Relaxed structures from a DFT study of the aqueous cleavage of the Si-Si bond of SiH2(OH)-Si(SiH3)3 (a cluster model of silicon) by water; 3 further explicit waters

They can include metastable forms and fragments. Learned potentials proposed many of the starting structures.

The reactants' complex (20 H, 5 O and 5 Si atoms, singlet), relaxed in B3LYP-D4 in a continuum of water:
30
pbc="F F F"
O 1.599 0.803 -1.312
Si 0.126 0.982 -2.059
Si -1.657 0.252 -0.717
Si -1.234 -1.911 0.083
Si -3.603 0.212 -2.028
Si -2.017 1.703 1.091
O 2.85 -2.077 1.74
O 1.494 0.033 2.816
O 2.014 1.984 1.009
O 2.535 -1.754 -0.951
H 2.239 -0.826 -1.111
H -0.094 2.401 -2.451
H 0.199 0.158 -3.292
H -0.884 -2.823 -1.037
H -2.439 -2.451 0.768
H -0.112 -1.899 1.056
H -3.433 -0.698 -3.192
H -3.921 1.572 -2.541
H -4.758 -0.266 -1.223
H -3.341 1.431 1.713
H -1.998 3.117 0.633
H -0.972 1.53 2.133
H 1.746 1.274 -0.437
H 3.796 -2.012 1.944
H 0.552 -0.191 2.754
H 1.969 -0.756 2.446
H 1.792 1.308 1.703
H 1.413 2.727 1.171
H 3.35 -1.852 -1.466
H 2.789 -1.97 0.756

The products' complex (20 H, 5 O and 5 Si atoms, singlet), relaxed in B3LYP-D4 in a continuum of water:
30
pbc="F F F"
O -0.53 -2.424 0.241
Si -1.021 -2.603 -1.314
Si 0.088 1.161 0.978
Si -2.085 0.393 1.423
Si -0.004 3.437 0.416
Si 1.423 0.866 2.884
O -0.434 -1.431 -2.319
O -1.691 0.932 -2.571
O 2.315 -1.028 -2.01
O 2.151 -2.162 0.498
H 0.449 -2.362 0.406
H -2.499 -2.571 -1.281
H -0.508 -3.872 -1.881
H -2.788 0.007 0.172
H -2.089 -0.76 2.358
H -2.86 1.494 2.059
H 1.356 3.991 0.18
H -0.643 4.213 1.511
H -0.804 3.633 -0.824
H 1.385 -0.546 3.347
H 0.92 1.73 3.986
H 2.838 1.236 2.611
H 2.331 -1.758 -0.387
H 1.35 -1.097 -2.197
H -1.133 1.709 -2.41
H -0.885 -0.545 -2.36
H 0.687 0.422 -0.16
H 2.479 -0.077 -1.914
H -2.421 1.021 -1.937
H 2.623 -3.008 0.493

An intermediate (20 H, 5 O and 5 Si atoms, singlet), relaxed in B3LYP-D4 in a continuum of water:
30
pbc="F F F"
O -0.904 0.553 2.039
Si -2.438 0.786 1.476
Si 1.179 0.555 -0.65
Si -0.136 0.158 -2.552
Si 3.298 0.373 -1.637
Si 1.005 2.895 -0.62
O -2.8 -0.265 0.241
O -1.622 -2.766 0.003
O -0.021 -1.664 3.391
O 0.652 -2.259 1.002
H -0.167 0.535 1.375
H -3.32 0.459 2.61
H -2.615 2.163 0.971
H -1.582 0.459 -2.293
H -0.108 -1.278 -2.968
H 0.198 0.937 -3.786
H 3.519 1.195 -2.868
H 3.604 -1.034 -2.037
H 4.388 0.769 -0.694
H -0.375 3.34 -0.257
H 1.906 3.51 0.402
H 1.325 3.592 -1.905
H -0.262 -2.512 0.568
H -0.383 -0.786 3.127
H -1.571 -2.96 -0.947
H -2.097 -1.904 0.071
H 0.705 -1.478 4.007
H 0.454 -2.079 2.001
H -2.718 0.06 -0.672
H 0.885 -1.355 0.603
